Relaxed structures: amorphous SiO2/HfO2 with an oxide layer of 75% Be and 25% Nb

Each slab has the added oxide between SiO2 below and HfO2 above. Learned potentials melted, quenched and relaxed it. DFT then relaxed only its middle, for up to 12 steps.

A slab (Be6Hf24Nb2O107Si24), relaxed in r2SCAN:
163
Lattice="10.5 0 0 0 10.5 0 0 0 28" pbc="T T F"
O 8.038 7.598 5.267
O 9.515 9.741 5.29
O 1.297 8.131 5.353
O 1.598 0.231 5.517
O 1.614 5.299 5.47
O 8.597 4.931 5.653
O 6.602 9.758 5.746
O 2.584 2.646 5.767
Si 8.099 9.102 5.897
Si 0.568 9.525 5.85
O 4.185 0.449 6.228
Si 8.619 6.443 6.231
Si 1.216 6.733 6.194
Si 2.69 1.112 6.35
O 0.085 3.268 6.265
Si 1.607 3.85 6.275
O 10.165 6.702 6.633
Si 9.147 3.828 6.729
O 7.977 2.748 6.894
Si 5.559 10.349 6.886
O 2.138 6.81 7.529
O 8.351 9.051 7.509
O 0.426 9.484 7.477
O 6.371 1.012 7.633
O 7.773 6.522 7.604
O 2.039 4.202 7.793
O 2.243 1.185 7.919
O 9.152 0.88 8.094
Si 7.746 1.691 8.09
O 5.19 9.317 8.118
O 9.245 4.48 8.237
Si 9.56 9.828 8.264
Si 2.451 5.575 8.541
Si 8.066 5.465 8.784
O 4.051 5.562 8.787
O 6.657 4.666 8.864
Si 2.634 1.179 9.477
O 4.183 0.77 9.669
O 7.562 2.088 9.729
Si 5.404 5.41 9.654
Si 5.065 9.892 9.664
O 9.825 9.538 9.809
O 2.287 2.644 10.077
O 1.889 5.345 10.076
O 8.645 6.122 10.119
O 6.062 6.772 10.129
O 6.582 10.31 10.103
O 1.813 10.474 10.19
Si 0.287 10.498 10.713
O 4.717 8.85 10.816
Si 7.211 1.031 10.936
O 10.433 1.532 10.852
Si 1.883 3.942 10.938
O 4.941 4.602 10.988
Be 5.94 7.966 10.991
O 0.342 4.038 11.576
Si 8.183 6.518 11.603
O 8.433 0.342 11.762
O 7.43 7.993 11.836
Be 10.367 2.548 11.926
O 0.226 9.563 12.069
O 6.283 1.52 12.245
O 2.893 3.806 12.236
O 7.262 5.409 12.307
Si 4.272 4.668 12.446
Be 0.09 5.473 12.393
O 9.586 6.639 12.394
O 3.631 6.107 12.949
Hf 8.584 9.318 12.936
O 10.427 2.172 13.418
O 5.401 4.2 13.539
O 1.901 8.028 13.477
Si 0.937 9.315 13.525
O 1.016 5.482 13.604
O 1.868 0.16 13.811
Si 6.153 0.899 13.757
Si 6.938 4.801 13.775
Si 2.284 6.47 13.79
Be 1.228 1.595 14.037
O 7.106 10.09 13.961
O 8.211 3.821 14.119
O 4.6 0.531 14.211
O 10.066 9.227 14.365
Be 3.268 10.293 14.546
O 6.892 5.93 14.939
Hf 10.041 3.482 14.964
O 6.399 1.863 15.1
O 1.573 2.596 15.128
O 2.623 6.319 15.38
Be 5 1.113 15.706
O 3.016 9.454 15.773
O 9.493 2.185 16.287
O 3.899 1.765 16.621
O 0.604 4.447 16.567
O 5.636 0.023 16.699
O 8.517 4.441 16.743
O 0.644 7.63 16.744
Hf 7.435 2.55 16.846
O 6.046 4.131 16.834
O 8.324 7.823 16.818
Hf 7.007 5.982 16.911
O 5.87 7.799 16.866
Nb 1.74 6 17.001
O 1.224 0.702 17.141
Hf 2.06 2.602 17.059
O 8.14 0.477 17.19
Hf 1.848 9.258 17.279
Nb 7.113 9.355 17.37
O 3.022 4.515 17.519
O 2.838 7.196 18.054
Hf 9.949 0.946 18.222
Hf 9.686 7.679 18.342
Hf 4.609 0.733 18.37
O 5.962 2.231 18.443
Hf 4.769 3.945 18.378
Hf 9.764 4.281 18.366
O 0.566 2.683 18.544
Hf 4.681 7.793 18.464
O 0.158 9.477 18.531
O 5.423 5.905 18.553
O 0.461 5.957 18.627
O 8.51 2.576 18.762
O 8.335 5.98 18.794
O 3.222 9.592 18.76
O 3.305 2.371 18.906
O 8.228 9.15 18.921
O 5.799 9.476 18.868
O 4.306 0.712 20.498
O 9.556 0.712 20.503
O 4.303 4.212 20.501
O 9.555 4.211 20.505
O 4.306 7.712 20.497
O 9.557 7.71 20.503
O 1.777 0.712 20.691
O 7.028 0.712 20.695
O 1.776 4.212 20.695
O 7.026 4.21 20.694
O 1.777 7.712 20.694
O 7.03 7.71 20.694
Hf 2.892 2.463 20.982
Hf 8.143 2.462 20.987
Hf 2.891 5.963 20.981
Hf 8.143 5.96 20.985
Hf 2.893 9.462 20.98
Hf 8.144 9.461 20.984
Hf 0.309 0.71 22.086
Hf 5.556 0.71 22.084
Hf 0.306 4.211 22.089
Hf 5.555 4.209 22.085
Hf 0.307 7.711 22.087
Hf 5.556 7.71 22.082
O 1.454 2.46 22.509
O 4.261 2.463 22.457
O 6.703 2.461 22.512
O 9.512 2.463 22.462
O 1.453 5.962 22.51
O 4.26 5.966 22.456
O 6.701 5.959 22.507
O 9.51 5.963 22.461
O 1.454 9.462 22.507
O 4.261 9.465 22.454
O 6.703 9.46 22.507
O 9.512 9.464 22.46

A slab (Be6Hf24Nb2O107Si24), relaxed in r2SCAN:
163
Lattice="10.5 0 0 0 10.5 0 0 0 28" pbc="T T F"
O 6.117 7.909 5.118
O 3.55 8.438 5.057
O 8.722 7.001 5.289
O 0.806 8.001 5.251
O 2.307 5.9 5.498
O 5.354 0.035 5.716
Si 2.321 7.546 5.679
Si 4.986 8.916 5.743
O 6.654 5.325 5.759
Si 7.18 6.887 5.849
O 6.625 2.439 6.121
Si 10.06 7.42 6.155
Si 6.469 0.862 6.641
O 7.717 10.283 6.585
O 0.992 3.598 6.692
Si 6.401 3.985 6.702
Si 1.484 5.181 6.746
O 0.138 6.085 6.916
O 9.618 8.591 7.207
O 4.889 4.062 7.271
O 7.299 7.582 7.335
O 2.421 7.739 7.294
O 4.834 8.659 7.35
Si 8.091 9.01 7.572
O 7.447 4.266 7.901
Si 1.266 2.675 8.027
O 2.571 5.163 7.972
O 0.709 1.144 8.139
Si 3.432 8.661 8.144
O 2.777 10.134 8.137
O 2.889 2.609 8.218
O 6.251 1.048 8.266
Si 3.678 4.028 8.338
Si 1.5 0.07 9.042
O 7.624 9.448 9.067
O 0.713 3.474 9.309
Si 7.293 5.057 9.333
O 6.119 6.317 9.325
O 0.669 9.249 9.386
O 3.881 7.931 9.548
Si 6.813 0.284 9.58
O 8.756 5.597 9.631
O 4.199 4.193 9.869
Si 5.101 7.154 10.192
O 7.855 1.266 10.299
O 1.878 0.782 10.426
O 6.691 4.136 10.508
O 5.598 10.428 10.6
O 9.941 7.517 10.828
Si 0.615 3.479 10.922
Si 0.165 8.93 10.915
Si 5.213 3.831 11.131
Si 9.499 5.995 11.052
O 9.945 2.415 11.277
O 0.28 5 11.295
O 9.631 10.15 11.284
Si 8.994 1.119 11.435
O 5.304 2.316 11.625
O 1.937 2.923 11.738
O 5.176 7.264 11.736
Si 2.175 1.315 11.92
O 1.388 8.931 11.916
Si 5.182 0.729 12.013
O 8.461 5.841 12.196
O 3.583 0.66 12.337
O 4.761 4.823 12.325
O 8.412 1.296 12.922
O 1.162 0.766 13.126
Si 5.004 6.263 13.113
O 6.021 0.09 13.201
Be 7.626 5.152 13.186
Be 1.411 9.555 13.262
Be 8.718 2.681 13.627
O 7.61 3.702 13.642
O 6.485 6.132 13.744
O 3.879 6.867 14.043
O 10.097 2.757 14.389
O 8.385 8.566 14.506
Hf 7.646 10.418 14.461
Si 0.387 1.319 14.589
O 1.418 8.879 14.58
O 9.755 0.171 14.795
Be 6.916 3.358 15.004
O 9.138 5.516 15.178
O 7.12 1.842 15.392
O 1.458 4.81 15.42
O 1.521 1.343 15.67
Hf 7.308 6.451 15.69
Hf 2.893 7.779 15.688
Hf 10.106 8.716 15.74
O 6.509 4.53 15.881
Nb 10.402 4.413 16.004
O 5.869 7.772 16.032
O 1.02 7.411 16.472
O 7.328 10.152 16.474
O 3.328 9.289 16.836
O 8.612 7.692 16.929
O 4.896 2.015 17.054
O 3.236 6.52 17.242
O 10.464 9.98 17.228
Nb 6.529 1.323 17.305
O 10.203 2.822 17.256
Be 6.432 4.444 17.475
Hf 1.408 1.509 17.701
O 2.556 3.002 17.738
Be 4.04 3.178 17.721
Hf 6.592 8.551 17.7
O 7.3 3.016 17.809
O 10.284 5.417 17.791
O 7.018 6.025 17.772
O 5.004 4.338 18.198
Hf 1.399 6.643 18.347
O 5.64 10.307 18.301
Hf 8.785 6.427 18.803
Hf 3.764 9.579 18.772
Hf 9.016 2.699 18.911
Hf 4.248 6.023 18.915
O 5.116 7.87 18.875
O 7.961 0.897 19.033
Hf 9.605 9.804 19.015
O 2.588 0.632 19.136
O 10.387 7.845 19.069
O 10.467 1.163 19.233
O 2.454 5.169 19.32
O 7.892 8.306 19.331
O 2.56 8.013 19.383
O 8.322 4.557 19.477
O 3.857 2.827 21.017
O 9.107 2.824 21.015
O 3.858 6.316 21.015
O 9.107 6.321 21.015
O 3.861 9.817 21.011
O 9.113 9.819 21.014
O 1.327 2.82 21.206
O 6.578 2.821 21.209
O 1.329 6.319 21.206
O 6.579 6.319 21.211
O 1.333 9.82 21.213
O 6.584 9.818 21.203
Hf 2.444 1.071 21.496
Hf 7.696 1.071 21.491
Hf 2.448 4.57 21.497
Hf 7.697 4.57 21.497
Hf 2.448 8.068 21.493
Hf 7.699 8.069 21.497
Hf 5.11 2.82 22.602
Hf 10.359 2.82 22.6
Hf 5.11 6.318 22.603
Hf 10.361 6.319 22.6
Hf 5.112 9.817 22.595
Hf 10.36 9.819 22.602
O 1.004 1.071 23.025
O 3.813 1.072 22.966
O 6.254 1.067 23.016
O 9.061 1.073 22.968
O 1.008 4.567 23.023
O 3.814 4.577 22.976
O 6.258 4.566 23.027
O 9.065 4.577 22.973
O 1.009 8.067 23.023
O 3.817 8.07 22.965
O 6.259 8.071 23.023
O 9.067 8.072 22.972

A slab (Be6Hf24Nb2O107Si24), relaxed in r2SCAN:
163
Lattice="10.5 0 0 0 10.5 0 0 0 28" pbc="T T F"
O 10.174 3.996 5.309
O 0.719 6.55 5.377
O 10.313 9.225 5.469
O 7.575 3.194 5.611
O 9.475 1.37 5.7
O 2.319 4.42 5.687
O 6.128 1.006 5.787
Si 0.816 5 5.941
Si 9.132 2.937 6.017
O 4.923 3.544 5.961
Si 0.765 8.012 6.08
O 2.261 8.677 6.14
O 4.152 6.164 6.229
Si 6.217 2.586 6.288
Si 10.264 0.127 6.354
O 5.412 8.695 6.363
O 3.888 0.28 6.54
Si 3.755 4.588 6.46
O 1.303 0.606 6.569
Si 5.433 10.312 6.681
Si 2.505 10.096 6.942
Si 4.936 7.294 7.106
O 0.504 5.069 7.539
O 9.269 3.171 7.621
O 6.242 6.45 7.553
O 0.287 7.834 7.624
O 9.679 10.195 7.816
O 6.409 2.52 7.913
O 3.454 4.271 8.024
O 8.171 8.088 7.974
O 6.099 10.469 8.164
Si 9.75 4.507 8.406
O 4.032 7.667 8.41
Si 9.619 8.668 8.374
O 8.523 5.543 8.532
Si 7.463 6.754 8.546
O 2.544 9.824 8.534
Si 6.594 1.3 8.974
O 2.41 2.303 9.431
Si 3.325 8.682 9.428
Si 3.134 3.726 9.497
Be 1.584 1.174 9.782
O 7.874 1.414 9.95
O 10.232 4.251 9.937
O 5.303 1.319 9.993
O 9.813 8.681 9.96
O 7.015 6.918 10.109
O 4.504 3.729 10.337
O 7.273 3.899 10.318
O 2.236 4.81 10.293
O 2.262 7.862 10.283
O 4.385 9.381 10.389
O 0.569 0.446 10.484
Si 0.809 4.818 11.026
Si 4.909 0.233 11.12
Si 10.19 9.776 11.134
Si 7.755 2.544 11.155
Si 5.839 3.91 11.153
O 0.545 6.354 11.51
Si 6.815 6.532 11.66
Si 1.541 7.611 11.693
O 5.771 5.322 11.913
O 8.889 10.195 11.916
O 3.564 0.735 11.964
O 6.346 2.648 12.078
O 8.986 2.581 12.135
O 0.7 8.922 12.14
O 6.129 10.418 12.059
O 0.818 3.98 12.399
O 6.021 7.753 12.375
Be 7.527 10.073 12.474
O 8.144 6.287 12.595
O 2.649 7.382 12.878
O 0.728 1.295 13.251
Nb 2.488 0.984 13.49
Hf 10.168 2.988 13.643
Si 6.25 8.241 13.867
O 7.417 9.353 13.891
O 3.071 2.5 14.291
Hf 8.688 6.293 14.491
Hf 2.898 8.07 14.66
O 4.904 8.598 14.665
O 2.472 10.001 14.673
O 8.331 3.311 14.755
O 10.365 4.968 14.836
O 6.733 7.015 14.923
O 9.305 8.038 15.088
Be 8.228 9.541 15.227
Be 1.32 5.476 15.253
O 1.306 7.04 15.375
O 8.729 0.637 15.468
O 6.287 1.681 15.637
Si 7.846 2.043 15.63
Be 3.16 3.318 15.595
O 0.162 2.482 15.678
O 2.45 4.647 15.949
O 3.803 6.998 16.289
O 7.092 9.22 16.411
O 8.764 5.952 16.605
O 3.772 2.38 16.728
Nb 5.618 7.665 16.672
Hf 9.947 4.106 16.939
Hf 10.339 7.565 16.884
O 4.433 9.523 17.02
Hf 5.17 0.889 17.056
Hf 10.293 1.015 17.055
O 8.367 2.509 17.179
O 6.028 5.899 17.203
O 9.74 9.505 17.176
O 1.631 0.473 17.635
O 0.685 5.66 17.592
O 1.559 8.065 17.776
Hf 2.688 6.039 17.851
O 0.59 2.822 18.067
Hf 7.936 9.504 18.243
O 6.679 0.811 18.343
Hf 2.521 2.447 18.328
Hf 2.865 9.425 18.332
Hf 7.677 6.064 18.361
O 6.532 7.957 18.412
Be 7.875 1.858 18.66
O 3.377 4.297 18.678
O 8.87 4.452 18.731
O 9.046 7.623 18.682
O 3.856 0.837 18.806
O 9.101 0.793 18.807
O 3.816 7.613 18.794
O 2.579 2.49 20.409
O 7.829 2.492 20.413
O 2.57 5.975 20.412
O 7.82 5.976 20.414
O 2.577 9.479 20.411
O 7.829 9.479 20.412
O 5.104 2.485 20.606
O 10.353 2.481 20.604
O 5.096 5.984 20.613
O 10.346 5.978 20.608
O 5.099 9.48 20.607
O 10.353 9.476 20.6
Hf 3.988 0.734 20.895
Hf 9.239 0.728 20.894
Hf 3.983 4.232 20.899
Hf 9.229 4.228 20.899
Hf 3.983 7.731 20.899
Hf 9.235 7.727 20.896
Hf 1.32 2.481 21.991
Hf 6.571 2.484 21.996
Hf 1.315 5.976 21.995
Hf 6.566 5.981 21.999
Hf 1.319 9.476 21.991
Hf 6.569 9.481 21.993
O 0.172 0.726 22.419
O 2.611 0.733 22.36
O 5.423 0.732 22.422
O 7.862 0.733 22.36
O 0.165 4.228 22.425
O 2.607 4.23 22.369
O 5.415 4.232 22.428
O 7.856 4.232 22.375
O 0.168 7.729 22.424
O 2.607 7.729 22.366
O 5.418 7.736 22.429
O 7.859 7.729 22.364

A slab (Be6Hf24Nb2O107Si24), relaxed in r2SCAN:
163
Lattice="10.5 0 0 0 10.5 0 0 0 28" pbc="T T F"
O 3.506 0.895 5.118
O 6.03 0.002 5.245
O 8.492 1.073 5.346
O 0.724 1.404 5.269
O 3.828 8.836 5.557
Si 4.524 10.298 5.781
Si 2.151 1.126 6.001
Si 9.848 1.529 6.126
O 1.508 7.546 6.119
Si 7.138 0.727 6.191
O 4.62 3.964 6.23
O 7.426 4.479 6.175
O 1.972 4.996 6.327
O 9.909 5.659 6.409
O 9.697 3.078 6.532
Si 2.565 8.672 6.601
O 1.912 10.171 6.723
O 6.497 2.115 6.762
Si 6.124 3.7 6.833
Si 0.924 6.165 6.793
O 2.488 2.455 6.897
Si 3.104 3.962 6.898
Si 8.919 4.444 6.88
O 4.598 0.019 7.419
O 9.974 0.565 7.439
O 7.571 10.186 7.375
O 3.237 8.404 8.076
Si 8.942 10.105 8.257
O 6.092 4.233 8.377
O 3.309 4.565 8.363
O 0.801 6.593 8.362
O 8.658 4.427 8.499
O 9.435 8.549 8.491
Si 4.135 9.627 8.704
Si 7.388 3.883 9.317
Si 10.479 7.614 9.338
O 7.628 2.319 9.534
O 5.479 9.183 9.472
O 3.101 10.267 9.802
O 8.512 10.498 9.782
Si 3.162 4.482 9.958
O 1.09 8.509 10.153
O 5.94 6.755 10.365
O 9.588 6.775 10.399
O 2.482 3.075 10.456
O 2.199 5.613 10.637
Si 8.136 1.299 10.688
O 4.57 4.56 10.725
Si 2.498 9.044 10.722
O 7.158 4.526 10.768
Si 5.351 8.203 10.767
O 3.715 7.975 10.885
Si 5.867 5.39 11.191
O 9.491 1.637 11.447
O 6.909 1.337 11.814
Si 2.39 2.765 12.039
Si 9.521 6.485 11.995
O 6.102 8.712 12.059
Si 1.892 5.761 12.219
O 9.351 4.845 12.279
O 2.368 9.55 12.256
O 1.51 1.49 12.459
Be 10.447 1.632 12.546
O 0.603 6.685 12.484
O 1.346 4.076 12.616
O 3.855 2.661 12.665
O 5.944 5.591 12.786
O 8.447 7.378 12.753
Be 7.11 8.102 13.008
Hf 5.653 1.909 13.203
O 3.097 5.912 13.184
Si 10.266 4.108 13.384
O 4.579 0.258 13.597
O 10.014 2.545 13.801
Nb 2.556 10.474 13.842
O 0.77 10.006 14.27
Si 5.921 5.263 14.377
O 5.812 3.594 14.516
O 6.653 8.409 14.562
O 10.328 5.038 14.655
Be 3.287 5.9 14.723
O 6.465 1.131 14.978
O 2.447 1.683 15.021
O 7.386 5.709 15
Be 9.308 2.025 15.198
O 4.773 6.006 15.187
O 3.308 9.361 15.169
Hf 5.456 9.892 15.309
O 2.196 6.939 15.436
O 2.584 4.489 15.566
O 9.611 8.39 15.594
Si 10.415 9.784 15.621
O 8.308 3.018 15.744
O 9.613 0.652 15.876
Be 8.185 4.632 15.972
Hf 7.878 7.568 16.009
Hf 0.83 5.638 16.275
Nb 2.768 2.787 16.438
Hf 6.293 2.62 16.47
O 4.412 1.185 16.689
O 1.049 9.543 16.839
O 7.352 9.528 16.795
O 0.854 3.633 16.893
O 9.118 5.861 16.862
Hf 2.7 8.044 17.009
O 7.052 4.381 17.123
O 4.441 3.607 17.181
O 4.736 9.129 17.16
O 1.476 6.758 17.821
O 6.938 7.158 17.852
O 2.088 1.662 18.073
O 4.258 6.995 18.116
Be 5.571 8.009 18.075
O 6.508 1.433 18.168
Hf 4.473 0.217 18.455
Hf 7.826 10.442 18.476
Hf 0.78 0.007 18.617
O 9.954 1.514 18.633
Hf 4.223 5.09 18.628
Hf 7.844 5.42 18.561
Hf 0.607 3.137 18.748
O 2.713 9.648 18.967
O 2.515 4.142 19.144
O 9.501 4.272 19.14
O 6.058 9.448 19.145
O 9.564 9.479 19.076
O 6.035 4.567 19.255
O 0.815 0.291 20.779
O 4.311 0.288 20.783
O 7.814 0.289 20.785
O 0.817 5.539 20.776
O 4.302 5.54 20.776
O 7.806 5.539 20.772
O 0.816 3.013 20.978
O 4.313 3.012 20.976
O 7.818 3.014 20.973
O 0.81 8.265 20.971
O 4.309 8.264 20.977
O 7.811 8.263 20.968
Hf 2.564 4.13 21.264
Hf 6.064 4.129 21.258
Hf 9.567 4.128 21.26
Hf 2.56 9.381 21.264
Hf 6.061 9.381 21.267
Hf 9.562 9.381 21.263
Hf 0.816 1.542 22.367
Hf 4.315 1.544 22.367
Hf 7.816 1.546 22.367
Hf 0.81 6.795 22.361
Hf 4.307 6.791 22.361
Hf 7.809 6.793 22.356
O 2.562 0.25 22.739
O 6.064 0.251 22.74
O 9.569 0.25 22.737
O 2.56 5.501 22.738
O 6.057 5.5 22.726
O 9.56 5.503 22.727
O 2.567 2.693 22.794
O 6.067 2.693 22.787
O 9.565 2.694 22.794
O 2.556 7.943 22.791
O 6.062 7.941 22.789
O 9.557 7.943 22.788

A slab (Be6Hf24Nb2O107Si24), relaxed in r2SCAN:
163
Lattice="10.5 0 0 0 10.5 0 0 0 28" pbc="T T F"
O 4.682 3.587 5.182
O 3.889 1.062 5.266
O 7.399 4.626 5.294
O 5.248 6.187 5.259
O 4.439 8.883 5.356
O 2.062 2.992 5.618
O 0.279 1.008 5.698
Si 5.783 4.693 5.677
Si 3.622 2.554 5.905
O 9.86 3.636 5.87
O 9.553 6.292 6.028
O 8.658 9.953 5.955
Si 5.192 7.603 6.054
Si 4.602 10.347 6.063
O 6.201 0.14 6.231
Si 0.587 2.57 6.19
Si 8.778 4.847 6.194
O 6.732 8.081 6.331
O 0.325 8.695 6.465
Si 10.162 10.208 6.496
Si 7.301 9.563 6.733
Si 10.303 7.266 7.119
O 5.727 4.439 7.269
O 4.367 7.405 7.424
O 3.867 2.398 7.524
O 4.069 10.345 7.608
O 8.222 4.952 7.741
O 1.017 6.368 7.735
O 0.714 2.523 7.806
O 10.142 0.188 8.05
O 7.586 9.566 8.336
Si 6.739 4.906 8.427
O 9.318 7.638 8.363
Si 4.22 1.172 8.55
Si 10.347 1.604 8.817
Si 4.479 6.776 8.897
O 3.229 5.768 9.117
O 5.938 6.116 9.096
O 5.651 1.243 9.239
O 8.929 2.287 9.15
Si 1.656 6.19 9.21
Si 8.489 8.65 9.326
O 3.149 1.258 9.731
O 6.984 3.863 9.693
O 1.562 7.62 9.909
O 4.467 8.013 9.939
O 0.619 1.628 10.227
O 0.908 5.185 10.262
O 7.555 7.762 10.281
Si 8.013 2.795 10.381
O 9.37 9.541 10.371
O 1.665 9.829 10.604
Si 1.941 0.86 10.704
Si 5.788 1.103 10.853
O 7.34 1.46 11.071
Si 1.77 8.358 11.335
O 5.333 10.136 11.34
Si 4.732 8.62 11.412
O 4.966 2.255 11.623
O 8.773 3.38 11.707
Si 1.186 5.295 11.872
Si 7.389 7.467 11.877
Si 9.524 9.518 11.994
O 3.254 8.652 12.091
O 2.338 1.299 12.22
Be 8.82 4.87 12.199
O 7.835 5.987 12.214
O 5.812 7.735 12.231
O 2.223 4.164 12.326
O 1.786 6.763 12.291
O 0.411 8.658 12.362
O 9.598 0.488 12.641
O 8.301 8.636 12.604
O 10.302 5.104 12.724
Hf 3.619 2.898 12.826
Be 2.611 0.553 13.569
Hf 9.143 2.072 13.743
O 4.742 4.237 13.824
O 7.688 3.68 14.153
Hf 1.5 7.87 14.242
O 1.963 9.926 14.23
Be 0.061 5.064 14.313
O 3.518 1.573 14.354
O 7.865 1.177 14.84
O 10.408 3.575 14.792
O 0.566 6.312 14.922
O 3.338 7.546 14.935
Nb 6.127 4.118 14.985
O 6.22 6.199 15.116
O 0.167 1.21 15.207
O 8.395 7.856 15.369
Be 1.065 10.341 15.442
O 0.253 8.991 15.648
O 5.657 2.399 15.741
Be 9.26 9.091 15.715
Si 0.485 2.604 16.015
Hf 4.297 6.65 16.304
Hf 3.601 1.496 16.448
O 2.04 2.744 16.381
Nb 7.528 6.718 16.424
Hf 7.018 1.048 16.601
O 8.419 5.085 16.705
O 2.681 5.543 16.659
O 2.196 0.009 16.779
O 5.332 4.791 16.803
O 8.52 10.054 16.751
O 5.322 10.444 16.868
O 10.041 2.783 17.323
O 6.006 7.62 17.34
O 7.267 2.556 17.971
O 3.471 7.77 17.988
O 4.289 2.29 18.105
O 8.745 7.425 18.085
O 0.845 7.581 18.322
Hf 8.774 3.916 18.358
Hf 2.107 5.905 18.387
Be 10.076 6.725 18.383
Hf 5.274 9.177 18.446
Hf 1.947 9.325 18.362
Hf 5.402 3.809 18.536
Hf 8.932 9.336 18.549
O 0.026 5.285 18.843
O 7.096 10.098 18.967
O 0.181 10.207 18.972
O 7.141 4.963 19.065
O 3.809 5.107 19.074
O 3.65 10.177 19.054
O 1.923 3.786 20.656
O 5.422 3.786 20.655
O 8.917 3.788 20.658
O 1.933 9.036 20.652
O 5.434 9.036 20.657
O 8.928 9.038 20.653
O 1.926 1.065 20.846
O 8.926 1.068 20.85
O 1.927 6.315 20.85
O 5.427 1.064 20.853
O 5.429 6.315 20.852
O 8.928 6.316 20.851
Hf 0.176 5.202 21.139
Hf 3.677 5.202 21.137
Hf 7.176 5.201 21.14
Hf 0.176 10.453 21.132
Hf 3.676 10.451 21.136
Hf 7.177 10.451 21.139
Hf 1.923 2.537 22.239
Hf 5.423 2.539 22.241
Hf 8.923 2.538 22.243
Hf 1.93 7.79 22.238
Hf 5.431 7.789 22.242
Hf 8.93 7.789 22.24
O 0.169 3.833 22.612
O 3.672 3.836 22.613
O 7.167 3.833 22.616
O 0.179 9.085 22.605
O 3.681 9.087 22.613
O 7.182 9.085 22.615
O 0.175 1.39 22.663
O 3.671 1.394 22.662
O 7.175 1.391 22.667
O 0.18 6.643 22.666
O 3.679 6.645 22.662
O 7.181 6.641 22.667

A slab (Be6Hf24Nb2O107Si24), relaxed in r2SCAN:
163
Lattice="10.5 0 0 0 10.5 0 0 0 28" pbc="T T F"
O 6.951 3.549 5.197
O 6.337 0.711 5.266
O 8.089 6.135 5.522
O 4.456 2.57 5.567
O 9.718 8.455 5.579
Si 6.037 2.273 5.708
O 7.079 8.586 5.749
O 1.895 8.942 5.731
O 0.237 0.528 5.874
Si 8.378 7.651 6.114
O 2.039 2.406 6.204
Si 7.242 4.876 6.169
Si 0.393 9.435 6.173
O 4.548 9.423 6.238
Si 6.135 9.835 6.188
O 3.613 6.975 6.258
O 5.799 5.492 6.563
Si 3.227 8.515 6.586
O 9.952 2.892 6.695
Si 0.662 1.818 6.78
Si 3.451 2.865 6.823
O 3.433 4.455 7.105
Si 4.321 5.8 7.129
O 6.229 2.314 7.306
O 8.01 4.345 7.514
O 8.595 7.397 7.702
O 6.647 10.227 7.685
O 0.296 9.447 7.786
Si 8.977 3.139 7.977
O 3.767 2.085 8.24
O 2.76 8.645 8.16
Si 6.831 1.205 8.306
O 0.946 1.65 8.391
O 8.358 1.677 8.408
O 4.397 6.359 8.625
Si 1.286 8.733 8.847
O 0.512 7.299 9.024
Si 9.369 7.36 9.11
O 9.838 3.466 9.323
O 5.813 1.214 9.592
Si 4.222 1.764 9.749
Si 0.616 2.55 9.701
O 8.889 8.693 9.933
O 8.979 6.049 9.982
O 1.786 3.563 10.154
Si 4.298 6.489 10.268
O 1.331 9.466 10.26
O 3.058 0.873 10.427
O 2.706 6.137 10.523
O 4.524 3.027 10.647
O 4.756 7.941 10.83
O 0.395 1.367 10.891
O 7.999 1.358 11.033
Si 1.735 0.253 11.14
Be 6.63 0.851 11.078
O 5.155 5.404 11.137
Si 1.949 4.857 11.166
Be 9.275 0.837 11.444
Si 9.507 5.9 11.521
Si 8.693 8.62 11.549
O 0.447 5.168 11.641
O 5.667 10.369 11.625
Si 4.632 4.047 11.896
O 7.173 8.267 11.925
Si 5.617 8.817 11.961
O 9.658 7.423 12.08
O 9.331 9.972 12.234
O 3.022 4.336 12.318
O 8.353 5.197 12.407
O 1.826 10.444 12.665
O 5.351 3.435 13.159
O 4.976 8.707 13.44
Be 9.378 9.781 13.82
Be 1.553 9.771 13.992
Be 3.11 4.837 14.076
O 1.643 5.358 14.228
O 4.244 5.88 14.204
Nb 8.218 5.34 14.301
O 0.192 9.027 14.31
O 9.662 4.039 14.448
O 6.777 6.509 14.707
O 8.246 9.891 14.739
O 4.534 1.152 14.821
O 1.169 2.212 14.873
O 7.229 3.939 14.876
O 3.297 3.562 15.035
Nb 0.82 4.026 15.15
O 9.518 6.683 15.073
Hf 4.604 9.65 15.122
Hf 5.336 3.085 15.203
O 2.524 9.916 15.19
Si 5.287 6.291 15.334
Si 10.421 7.926 15.528
Hf 2.799 1.637 15.9
O 4.854 7.67 16.099
O 1.394 7.63 16.179
O 5.398 5.005 16.391
O 5.951 9.955 16.526
O 6.672 1.829 16.639
Hf 7.943 10.166 16.637
O 9.129 1.402 16.806
O 9.82 8.799 16.778
Be 8.086 2.52 16.892
O 0.708 4.821 16.903
O 4.213 2.579 17.098
O 1.342 0.914 17.16
O 3.695 0.023 17.328
Hf 1.983 9.455 17.371
O 8.43 3.812 17.551
Hf 2.108 6.288 17.649
O 7.392 8.334 17.643
Hf 5.296 1.173 18.095
O 3.195 7.981 18.091
Hf 5.412 8.252 18.149
O 3.251 4.902 18.259
Hf 10.261 1.091 18.469
Hf 5.118 4.607 18.456
Hf 9.794 4.708 18.536
Hf 9.144 8.202 18.72
O 8.674 10.251 18.664
O 8.686 6.327 18.772
O 5.778 6.44 18.936
O 0.356 2.936 19.019
O 5.969 2.879 19.036
O 0.755 6.478 18.982
O 0.759 9.731 18.961
O 5.81 9.958 19.084
O 4.718 1.17 20.662
O 9.97 1.17 20.655
O 4.719 4.67 20.663
O 9.97 4.671 20.657
O 4.72 8.169 20.662
O 9.97 8.169 20.657
O 1.997 1.165 20.857
O 7.245 1.165 20.858
O 1.997 4.665 20.856
O 7.246 4.666 20.857
O 1.998 8.165 20.854
O 7.248 8.164 20.858
Hf 0.885 2.915 21.14
Hf 6.133 2.915 21.146
Hf 0.884 6.415 21.14
Hf 6.134 6.415 21.146
Hf 0.885 9.915 21.141
Hf 6.134 9.914 21.146
Hf 3.47 1.164 22.247
Hf 8.722 1.164 22.241
Hf 3.469 4.664 22.246
Hf 8.721 4.665 22.242
Hf 3.469 8.163 22.245
Hf 8.722 8.163 22.244
O 4.766 2.917 22.62
O 10.017 2.916 22.612
O 4.765 6.418 22.62
O 10.018 6.418 22.614
O 4.766 9.917 22.618
O 10.017 9.919 22.614
O 2.325 2.916 22.668
O 7.577 2.915 22.668
O 2.324 6.415 22.667
O 7.576 6.414 22.671
O 2.325 9.915 22.669
O 7.577 9.914 22.669
